Relaxed structures from a DFT study of Be on Ga's site at the As core of the 30° Shockley partial in GaAs (F-43m)

They can include metastable forms and reference structures, such as a clean host or a free molecule. Learned potentials proposed many of the starting structures, and made any amorphous part.

The defect in the dipole's cell (As288BeGa287, charge -1), relaxed in r2SCAN:
576
Lattice="21.4436 -19.6645 0.9696 20.3312 19.6645 -0.8532 0 0 16.0337" pbc="T T T"
As 12.495 9.408 -0.36
Ga 28.74 10.291 -0.285
As 17.194 6.129 -0.184
As 24.159 6.13 -0.152
Ga 19.516 6.94 -0.151
Ga 26.467 6.955 -0.205
As 19.491 9.394 -0.163
As 26.448 9.406 -0.209
Ga 14.831 10.216 -0.233
Ga 21.809 10.206 -0.157
As 14.857 12.677 -0.206
As 21.914 2.853 -0.072
Ga 17.255 3.676 -0.118
Ga 24.22 3.677 -0.098
As 21.813 12.661 -0.122
Ga 17.191 13.488 -0.132
Ga 24.128 13.47 -0.15
As 24.146 15.927 -0.075
Ga 22.021 0.4 0.045
As 17.255 15.944 -0.046
Ga 19.588 16.776 -0.019
As 12.96 -0.484 0.142
Ga 15.2 0.398 0.053
Ga 26.858 -2.856 0.236
Ga 12.927 -2.959 0.291
As 29.293 -6.935 0.401
As 31.643 -3.583 0.395
Be 10.727 -6.278 0.475
Ga 31.623 -6.065 0.495
As 10.755 -4.047 0.473
As 8.549 -6.951 0.593
Ga 6.116 -2.914 0.72
Ga 34.001 -2.804 0.861
As 6.146 -0.435 0.86
Ga 3.911 0.438 0.966
As 41.227 -0.424 1.099
Ga 38.938 0.413 1.16
As 4.223 2.882 1.204
As 34.163 -0.362 1.278
Ga 6.587 3.68 1.267
As 6.638 6.14 1.369
Ga 34.488 3.755 1.505
As 34.523 6.196 1.534
Ga 8.982 6.929 1.557
Ga 11.328 10.256 1.617
As 11.426 2.802 1.682
As 32.19 2.998 1.674
As 13.689 6.129 1.721
Ga 29.911 7.013 1.67
As 29.896 9.446 1.686
As 9.59 -0.65 1.762
Ga 13.74 3.67 1.797
Ga 27.68 3.686 1.849
As 27.626 6.14 1.79
Ga 16.017 6.945 1.805
As 16.002 9.402 1.785
As 22.967 9.391 1.842
Ga 18.329 10.213 1.838
Ga 25.279 10.206 1.799
As 25.29 12.655 1.828
As 18.431 2.855 1.91
As 25.383 2.858 1.91
Ga 20.743 3.671 1.92
As 20.681 6.123 1.861
Ga 22.995 6.939 1.852
As 18.344 12.67 1.875
Ga 20.667 13.485 1.893
As 23.217 -0.42 2.048
As 30.042 -0.405 1.954
Ga 25.517 0.405 2.009
As 20.715 15.942 1.977
Ga 23.035 16.769 1.956
As 16.272 -0.421 2.113
Ga 11.763 0.384 2.071
Ga 18.568 0.404 2.069
As 18.731 -16.788 2.208
Ga 21.043 -15.957 2.175
As 21.039 -3.686 2.19
Ga 16.391 -2.877 2.215
Ga 23.35 -2.871 2.192
As 21.106 -13.502 2.251
Ga 16.494 -12.663 2.311
Ga 23.426 -12.685 2.262
As 16.496 -10.216 2.334
As 23.448 -10.228 2.29
Ga 18.803 -9.405 2.291
Ga 25.772 -9.414 2.333
As 18.781 -6.953 2.273
As 25.765 -6.957 2.307
Ga 14.089 -6.176 2.343
Ga 21.092 -6.14 2.258
As 14.106 -3.715 2.3
As 28.05 -3.677 2.284
Ga 30.371 -2.818 2.321
As 11.776 -6.942 2.354
Ga 28.09 -6.133 2.378
Ga 9.586 -3.056 2.364
Ga 32.17 0.659 2.376
As 30.449 -10.257 2.484
Ga 11.867 -9.371 2.454
As 32.794 -6.932 2.536
Ga 7.281 -6.222 2.562
As 7.267 -3.771 2.665
Ga 7.509 0.397 2.743
Ga 35.137 -6.148 2.757
As 35.192 -3.69 2.843
Ga 37.549 -2.888 2.937
As 2.837 -0.428 2.974
Ga 0.555 0.419 3.035
As 37.791 -0.434 3.146
Ga 35.508 0.371 3.243
As 7.8 2.818 3.259
As 35.616 2.86 3.459
Ga 10.171 3.583 3.608
As 10.164 6.071 3.594
Ga 33.374 7.01 3.554
As 12.495 9.407 3.649
Ga 31.084 3.854 3.688
As 31.05 6.267 3.677
Ga 12.493 6.931 3.699
Ga 28.745 10.232 3.71
As 14.925 2.851 3.845
As 28.842 2.865 3.841
As 17.19 6.125 3.826
Ga 26.468 6.953 3.799
As 19.493 9.394 3.844
As 26.438 9.402 3.796
Ga 14.828 10.222 3.777
Ga 21.813 10.21 3.849
As 14.849 12.685 3.806
Ga 24.151 13.483 3.847
As 21.916 2.853 3.933
Ga 17.25 3.67 3.894
Ga 24.219 3.673 3.908
As 24.161 6.126 3.854
Ga 19.513 6.939 3.858
As 21.83 12.667 3.882
Ga 17.183 13.489 3.882
As 24.192 15.943 3.928
Ga 22.056 0.402 4.042
Ga 28.912 0.385 3.979
As 17.237 15.945 3.974
Ga 19.567 16.774 3.994
As 19.762 -0.42 4.063
As 26.626 -0.42 4.057
Ga 15.051 0.404 4.086
As 22.186 -16.783 4.173
Ga 17.578 -15.96 4.23
Ga 24.516 -15.955 4.184
As 17.57 -3.693 4.215
As 24.528 -3.692 4.22
Ga 19.87 -2.873 4.185
As 12.73 -0.443 4.196
As 17.637 -13.502 4.298
As 24.585 -13.498 4.269
Ga 19.947 -12.682 4.264
Ga 26.917 -12.687 4.332
As 19.962 -10.226 4.292
Ga 15.339 -9.406 4.35
Ga 22.277 -9.411 4.29
As 15.304 -6.961 4.325
As 22.261 -6.956 4.271
Ga 17.609 -6.146 4.274
Ga 24.581 -6.145 4.295
Ga 12.934 -2.897 4.293
Ga 26.845 -2.864 4.253
As 13.037 -10.22 4.42
As 26.95 -10.224 4.351
As 29.297 -6.932 4.409
Ga 10.697 -6.165 4.427
As 31.659 -3.581 4.4
Ga 29.284 -9.406 4.46
Ga 31.629 -6.064 4.501
As 10.635 -3.678 4.488
As 8.394 -6.989 4.591
Ga 6.186 -2.914 4.71
As 6.422 -0.445 4.814
Ga 34.041 -2.841 4.854
Ga 4.099 0.411 4.936
Ga 32.256 0.654 4.86
As 41.156 -0.425 5.128
Ga 38.868 0.416 5.202
As 4.252 2.87 5.202
As 34.38 -0.427 5.274
Ga 6.601 3.671 5.259
As 6.648 6.136 5.365
Ga 34.509 3.762 5.482
As 34.53 6.203 5.538
As 32.228 2.979 5.637
Ga 8.988 6.93 5.558
Ga 11.328 10.258 5.625
As 11.385 2.783 5.714
As 13.677 6.114 5.734
Ga 29.905 7.011 5.709
As 29.891 9.445 5.712
Ga 13.722 3.648 5.815
Ga 27.671 3.687 5.828
As 27.618 6.141 5.798
Ga 16.01 6.936 5.813
As 15.999 9.396 5.79
Ga 18.328 10.208 5.845
Ga 25.277 10.197 5.811
As 25.267 12.646 5.847
As 30.242 -0.348 5.948
As 18.437 2.856 5.916
As 25.375 2.856 5.919
Ga 20.748 3.67 5.927
As 20.683 6.123 5.868
Ga 22.996 6.936 5.858
As 22.965 9.387 5.85
As 18.349 12.665 5.878
Ga 20.673 13.485 5.894
Ga 23.043 16.776 5.948
Ga 18.589 0.405 6.041
Ga 25.48 0.403 6.047
As 20.724 15.942 5.973
As 16.299 -0.424 6.06
As 23.19 -0.423 6.075
As 18.716 -16.785 6.221
Ga 21.033 -15.956 6.187
As 21.035 -3.688 6.205
Ga 16.404 -2.878 6.209
Ga 23.345 -2.874 6.204
As 21.101 -13.5 6.261
Ga 16.501 -12.662 6.317
Ga 23.42 -12.677 6.271
As 16.498 -10.214 6.345
As 23.448 -10.221 6.298
Ga 18.805 -9.404 6.302
Ga 25.775 -9.407 6.343
As 18.776 -6.952 6.284
As 25.772 -6.947 6.315
Ga 14.154 -6.169 6.342
Ga 21.088 -6.141 6.268
As 14.115 -3.714 6.283
As 28.073 -3.658 6.289
Ga 30.4 -2.781 6.319
Ga 11.626 0.378 6.269
Ga 11.88 -9.438 6.437
As 11.857 -7 6.421
Ga 28.102 -6.12 6.385
As 30.451 -10.258 6.49
As 32.791 -6.93 6.547
Ga 7.243 -6.22 6.622
Ga 9.533 -3.021 6.613
As 7.231 -3.778 6.712
Ga 35.132 -6.145 6.777
As 35.177 -3.686 6.879
As 2.876 -0.419 6.913
Ga 7.357 0.427 6.944
Ga 37.529 -2.876 6.958
Ga 0.587 0.419 6.991
As 37.707 -0.416 7.202
As 9.52 -0.625 7.253
Ga 35.412 0.451 7.334
As 7.761 2.85 7.288
As 35.598 2.909 7.48
Ga 10.15 3.601 7.631
As 10.155 6.083 7.606
Ga 33.371 7.001 7.567
Ga 31.086 3.734 7.675
As 31.07 6.184 7.677
Ga 12.489 6.935 7.708
As 12.495 9.409 7.657
Ga 28.73 10.225 7.731
As 28.813 2.887 7.84
As 17.196 6.133 7.833
Ga 26.46 6.939 7.812
As 26.43 9.389 7.808
Ga 14.831 10.217 7.784
As 14.859 12.678 7.811
Ga 28.999 0.443 7.913
As 14.947 2.851 7.852
As 21.912 2.851 7.945
Ga 17.259 3.681 7.899
Ga 24.217 3.671 7.919
As 24.152 6.123 7.865
Ga 19.517 6.942 7.866
As 19.492 9.395 7.853
Ga 21.81 10.206 7.859
As 21.813 12.661 7.895
Ga 17.194 13.488 7.885
Ga 24.126 13.474 7.866
As 24.144 15.929 7.941
As 26.698 -0.409 8.033
As 17.256 15.944 7.97
Ga 19.589 16.776 7.997
As 19.721 -0.418 8.082
Ga 15.211 0.41 8.07
Ga 22.022 0.398 8.062
As 22.194 -16.784 8.172
Ga 17.578 -15.955 8.247
Ga 24.524 -15.957 8.181
As 17.556 -3.688 8.229
As 24.537 -3.684 8.226
Ga 19.859 -2.87 8.195
As 12.968 -0.461 8.159
As 17.636 -13.498 8.31
As 24.588 -13.501 8.268
Ga 19.947 -12.68 8.275
Ga 26.923 -12.696 8.333
As 19.965 -10.225 8.301
Ga 22.28 -9.409 8.3
As 22.264 -6.954 8.28
Ga 17.611 -6.142 8.291
Ga 24.585 -6.14 8.302
Ga 12.988 -2.926 8.305
Ga 26.857 -2.857 8.253
As 13.025 -10.216 8.446
As 26.951 -10.231 8.358
Ga 15.334 -9.41 8.361
As 15.306 -6.959 8.352
As 29.293 -6.935 8.418
As 31.643 -3.583 8.412
Ga 29.283 -9.409 8.467
Ga 10.736 -6.311 8.486
Ga 31.623 -6.065 8.512
As 10.757 -3.9 8.492
As 8.396 -7.007 8.611
Ga 6.11 -2.908 8.735
Ga 34.001 -2.803 8.878
As 6.146 -0.431 8.875
Ga 3.909 0.439 8.982
As 41.228 -0.424 9.115
Ga 38.938 0.413 9.176
As 4.222 2.883 9.221
As 34.163 -0.361 9.295
Ga 6.585 3.684 9.284
As 6.638 6.143 9.386
Ga 34.487 3.757 9.524
As 34.522 6.199 9.558
Ga 8.983 6.93 9.574
Ga 11.329 10.256 9.634
As 11.427 2.806 9.7
As 32.189 2.999 9.692
As 13.689 6.13 9.738
Ga 29.911 7.002 9.69
As 29.893 9.439 9.714
As 9.585 -0.631 9.781
Ga 13.742 3.673 9.815
As 27.624 6.137 9.808
Ga 16.018 6.946 9.823
As 16.003 9.403 9.802
Ga 25.278 10.201 9.823
As 18.431 2.855 9.927
As 25.382 2.856 9.927
Ga 20.744 3.67 9.937
Ga 27.68 3.682 9.867
As 20.681 6.123 9.879
Ga 22.994 6.937 9.871
As 22.965 9.389 9.86
Ga 18.33 10.214 9.856
As 18.347 12.67 9.893
As 25.272 12.652 9.853
Ga 20.67 13.485 9.913
As 30.042 -0.405 9.972
Ga 25.517 0.404 10.026
As 20.716 15.942 9.994
Ga 23.035 16.77 9.976
As 16.274 -0.419 10.132
As 23.216 -0.42 10.065
Ga 11.765 0.389 10.094
Ga 18.571 0.405 10.087
As 18.73 -16.788 10.225
Ga 21.043 -15.958 10.192
As 21.038 -3.687 10.208
Ga 16.402 -2.874 10.236
Ga 23.35 -2.872 10.209
As 21.106 -13.502 10.268
Ga 16.495 -12.664 10.33
Ga 23.426 -12.685 10.278
As 23.448 -10.228 10.306
Ga 18.805 -9.404 10.309
Ga 25.772 -9.414 10.35
As 18.778 -6.952 10.296
As 25.764 -6.957 10.323
Ga 21.091 -6.14 10.276
As 14.112 -3.708 10.328
As 28.05 -3.677 10.301
Ga 30.371 -2.818 10.337
As 16.497 -10.216 10.355
Ga 14.149 -6.165 10.374
Ga 28.09 -6.133 10.395
Ga 9.565 -3.022 10.433
Ga 32.17 0.659 10.393
As 30.449 -10.257 10.501
Ga 11.88 -9.434 10.488
As 11.855 -6.995 10.527
As 32.794 -6.932 10.552
Ga 7.249 -6.207 10.639
As 7.256 -3.761 10.686
Ga 35.137 -6.148 10.774
Ga 7.5 0.407 10.763
As 35.192 -3.69 10.86
Ga 37.55 -2.888 10.954
As 2.838 -0.427 10.992
Ga 0.555 0.419 11.052
As 37.791 -0.434 11.163
Ga 35.509 0.371 11.26
As 7.798 2.824 11.276
As 35.616 2.86 11.477
Ga 10.172 3.583 11.627
As 10.164 6.071 11.611
Ga 33.375 7.011 11.585
Ga 31.084 3.855 11.708
As 31.05 6.268 11.7
Ga 12.493 6.931 11.717
As 12.495 9.407 11.666
Ga 28.745 10.232 11.745
As 17.19 6.125 11.843
Ga 26.468 6.953 11.819
As 26.438 9.402 11.817
Ga 14.828 10.221 11.794
As 14.849 12.684 11.823
As 14.925 2.851 11.863
As 28.842 2.865 11.86
Ga 17.25 3.669 11.912
Ga 24.219 3.673 11.926
As 24.161 6.126 11.872
Ga 19.513 6.939 11.876
As 19.493 9.394 11.862
Ga 21.813 10.21 11.87
As 21.83 12.667 11.904
Ga 17.183 13.489 11.899
Ga 24.151 13.483 11.883
As 24.19 15.944 11.947
Ga 28.912 0.385 11.996
As 21.916 2.853 11.951
As 17.237 15.945 11.991
Ga 19.568 16.774 12.012
As 19.763 -0.42 12.082
As 26.626 -0.42 12.074
Ga 15.051 0.404 12.106
Ga 22.057 0.402 12.06
As 22.186 -16.783 12.19
Ga 17.578 -15.96 12.247
Ga 24.515 -15.954 12.202
As 17.57 -3.692 12.238
As 24.528 -3.691 12.237
Ga 19.87 -2.873 12.204
As 12.73 -0.443 12.216
As 17.637 -13.502 12.316
As 24.584 -13.498 12.286
Ga 19.947 -12.682 12.281
Ga 26.917 -12.686 12.35
As 19.962 -10.226 12.31
Ga 22.277 -9.411 12.307
As 22.261 -6.956 12.289
Ga 17.61 -6.145 12.303
Ga 24.581 -6.145 12.312
Ga 12.934 -2.897 12.326
Ga 26.846 -2.864 12.27
As 26.95 -10.224 12.368
Ga 15.339 -9.406 12.37
As 15.306 -6.96 12.374
As 29.297 -6.932 12.425
As 31.659 -3.581 12.416
As 13.038 -10.22 12.472
Ga 29.284 -9.405 12.477
Ga 31.629 -6.064 12.517
As 10.635 -3.676 12.526
As 8.392 -6.989 12.631
Ga 10.697 -6.163 12.562
Ga 6.183 -2.911 12.745
As 6.422 -0.444 12.835
Ga 34.041 -2.842 12.871
Ga 32.256 0.654 12.877
Ga 4.098 0.412 12.955
As 41.156 -0.425 13.145
Ga 38.869 0.416 13.219
As 4.252 2.871 13.219
As 34.38 -0.428 13.291
Ga 6.601 3.671 13.279
As 6.648 6.135 13.383
Ga 34.51 3.761 13.501
As 34.532 6.2 13.563
Ga 8.987 6.929 13.575
Ga 11.328 10.258 13.642
As 11.384 2.777 13.732
As 32.228 2.978 13.655
Ga 29.905 7.025 13.729
As 29.896 9.455 13.741
Ga 13.719 3.645 13.833
Ga 27.671 3.691 13.846
As 13.676 6.111 13.751
As 27.621 6.145 13.817
Ga 16.008 6.935 13.831
As 15.998 9.395 13.807
Ga 25.278 10.201 13.836
As 18.436 2.855 13.933
As 25.376 2.858 13.937
Ga 20.747 3.671 13.944
As 20.683 6.123 13.886
Ga 22.997 6.937 13.876
As 22.966 9.388 13.868
Ga 18.327 10.208 13.862
As 25.283 12.648 13.874
As 18.347 12.664 13.896
Ga 20.67 13.484 13.914
As 30.243 -0.348 13.965
As 20.723 15.941 13.991
Ga 23.043 16.776 13.97
As 16.297 -0.427 14.078
As 23.19 -0.422 14.092
Ga 18.586 0.404 14.059
Ga 25.48 0.405 14.064
As 18.716 -16.785 14.238
Ga 21.033 -15.955 14.204
As 21.035 -3.688 14.223
Ga 16.393 -2.883 14.23
Ga 23.346 -2.873 14.222
As 21.101 -13.5 14.278
Ga 16.5 -12.66 14.335
Ga 23.421 -12.677 14.289
As 23.449 -10.221 14.315
Ga 18.804 -9.404 14.32
As 18.779 -6.952 14.307
As 25.773 -6.947 14.332
Ga 21.09 -6.141 14.287
As 14.108 -3.72 14.311
As 28.074 -3.658 14.306
Ga 30.4 -2.781 14.336
Ga 11.621 0.371 14.294
As 16.497 -10.213 14.367
Ga 25.775 -9.407 14.36
Ga 14.093 -6.18 14.375
Ga 28.102 -6.119 14.401
As 30.451 -10.258 14.507
Ga 11.869 -9.37 14.471
As 11.789 -6.943 14.594
As 32.79 -6.931 14.563
Ga 7.272 -6.233 14.699
As 7.235 -3.785 14.733
Ga 9.55 -3.052 14.681
Ga 35.132 -6.145 14.794
As 35.177 -3.686 14.896
As 2.876 -0.42 14.931
Ga 37.529 -2.876 14.975
Ga 0.587 0.419 15.008
Ga 7.364 0.418 14.966
As 37.708 -0.417 15.219
As 9.522 -0.643 15.276
As 7.763 2.844 15.305
Ga 35.413 0.448 15.351
As 35.599 2.906 15.497
Ga 10.15 3.6 15.648
As 10.155 6.081 15.622
Ga 33.369 7.014 15.584
Ga 31.086 3.737 15.692
As 31.07 6.187 15.694
Ga 12.488 6.933 15.725
Ga 28.999 0.445 15.929
As 14.943 2.842 15.869
As 28.814 2.889 15.857
As 19.721 -0.417 16.099
As 26.698 -0.408 16.05
As 22.194 -16.784 16.189
Ga 24.524 -15.957 16.199
As 17.554 -3.688 16.246
As 24.538 -3.684 16.243
Ga 19.856 -2.87 16.212
Ga 17.579 -15.955 16.264
As 17.637 -13.498 16.327
As 24.588 -13.501 16.285
Ga 19.947 -12.681 16.292
As 19.965 -10.225 16.318
Ga 22.28 -9.409 16.317
As 22.267 -6.954 16.296
Ga 17.599 -6.144 16.308
Ga 24.587 -6.139 16.319
Ga 26.923 -12.697 16.351
As 26.951 -10.231 16.375
Ga 15.323 -9.402 16.378
As 15.295 -6.953 16.37
As 13.017 -10.207 16.463
Ga 29.283 -9.409 16.484
